Relaxed point defects in Hf3ZrN4 (P63/mmc)

Each is one defect in a periodic cell, named by the atoms that it adds and removes. Nearby atoms may have rearranged, and its site needn't be the most stable one. Unless it was free, the lattice is the bulk crystal's, which may come from another functional.

O in place of one N atom (Hf42N55OZr14), relaxed in r2SCAN:
112
Lattice="6.3886 5.5327 0 1.5971 -8.299 0 -14.3743 -8.299 -21.244" pbc="T T T"
Hf -11.186 -13.833 -21.242
Hf -12.774 -11.055 -21.24
Hf -14.372 -8.298 -21.241
Hf -11.178 -8.313 -21.233
Hf -7.968 -8.29 -21.234
Hf -9.594 -5.523 -21.233
N -11.178 -11.987 -19.91
N -7.979 -11.983 -19.901
N -12.78 -9.218 -19.902
N -9.586 -9.217 -19.915
N -6.386 -9.226 -19.901
N -11.172 -6.45 -19.915
N -7.984 -6.46 -19.915
Hf -8.035 -10.117 -18.671
Hf -4.742 -10.113 -18.673
Hf -7.981 -4.666 -18.672
Hf -9.576 -12.902 -18.612
Hf -11.189 -10.143 -18.612
Hf -9.581 -7.376 -18.606
Hf -6.384 -7.385 -18.612
N -9.57 -11.064 -17.366
O -6.389 -11.065 -17.399
N -11.195 -8.301 -17.366
N -7.976 -8.311 -17.366
N -4.797 -8.311 -17.366
N -9.577 -5.518 -17.366
N -6.396 -5.522 -17.366
Zr -8.005 -11.999 -15.903
Zr -9.578 -9.225 -15.934
Zr -6.389 -9.201 -15.903
Zr -3.2 -9.225 -15.933
Zr -7.987 -6.45 -15.934
Zr -4.792 -6.456 -15.934
Zr -6.37 -3.7 -15.904
N -6.389 -11.066 -14.519
N -7.982 -8.296 -14.49
N -4.797 -8.298 -14.489
N -9.588 -5.532 -14.491
N -6.384 -5.529 -14.489
N -3.193 -5.539 -14.489
N -4.79 -2.772 -14.49
Hf -7.98 -10.146 -13.25
Hf -4.795 -10.148 -13.251
Hf -7.986 -4.606 -13.251
Hf -6.389 -7.369 -13.242
Hf -3.2 -7.383 -13.241
Hf -4.782 -4.614 -13.241
Hf -3.193 -1.844 -13.246
N -6.387 -9.219 -11.954
N -3.195 -9.224 -11.954
N -1.597 -6.455 -11.955
N -6.385 -3.688 -11.954
N -3.189 -3.688 -11.954
N -1.598 -0.919 -11.953
N -4.79 -6.454 -11.949
Hf -4.788 -8.298 -10.619
Hf -1.593 -8.299 -10.619
Hf -6.388 -5.531 -10.62
Hf -3.191 -5.531 -10.62
Hf 0.002 -5.532 -10.618
Hf -4.788 -2.762 -10.619
Hf -1.598 -2.767 -10.619
N -4.79 -10.141 -9.285
N -3.192 -7.374 -9.284
N 0.004 -7.373 -9.285
N -4.789 -4.609 -9.286
N -1.593 -4.609 -9.285
N -3.191 -1.842 -9.284
N 0.004 -1.842 -9.286
Hf -3.19 -9.22 -7.994
Hf -1.595 -6.452 -7.994
Hf 1.601 -6.453 -7.994
Hf -3.19 -3.685 -7.995
Hf 0.004 -3.685 -7.993
Hf -1.595 -0.919 -7.995
Hf 1.601 -0.919 -7.991
N 0.004 -5.529 -6.751
N -1.593 -8.296 -6.747
N -3.189 -5.53 -6.748
N 3.199 -5.531 -6.748
N -1.593 -2.763 -6.748
N 1.601 -2.764 -6.748
N 0.005 0.003 -6.748
Zr 0.005 -7.373 -5.309
Zr -1.592 -4.607 -5.309
Zr 1.602 -4.607 -5.309
Zr -3.189 -1.84 -5.309
Zr 0.004 -1.841 -5.309
Zr 3.199 -1.841 -5.309
Zr 1.602 0.926 -5.309
N 0.004 -5.53 -3.871
N 3.199 -5.53 -3.87
N -1.593 -2.764 -3.87
N 1.601 -2.763 -3.869
N 4.796 -2.764 -3.87
N 0.005 0.002 -3.875
N 3.198 0.003 -3.87
Hf 1.597 -6.457 -2.629
Hf 0.007 -3.687 -2.634
Hf 3.197 -3.687 -2.625
Hf -1.59 -0.92 -2.628
Hf 1.598 -0.916 -2.629
Hf 4.793 -0.923 -2.634
Hf 3.195 1.851 -2.633
N 1.599 -4.604 -1.341
N 4.79 -4.612 -1.341
N -0.002 -1.849 -1.336
N 3.201 -1.844 -1.341
N 6.387 -1.835 -1.335
N 1.608 0.922 -1.335
N 4.794 0.923 -1.335
Hf 4.801 -2.772 0.002
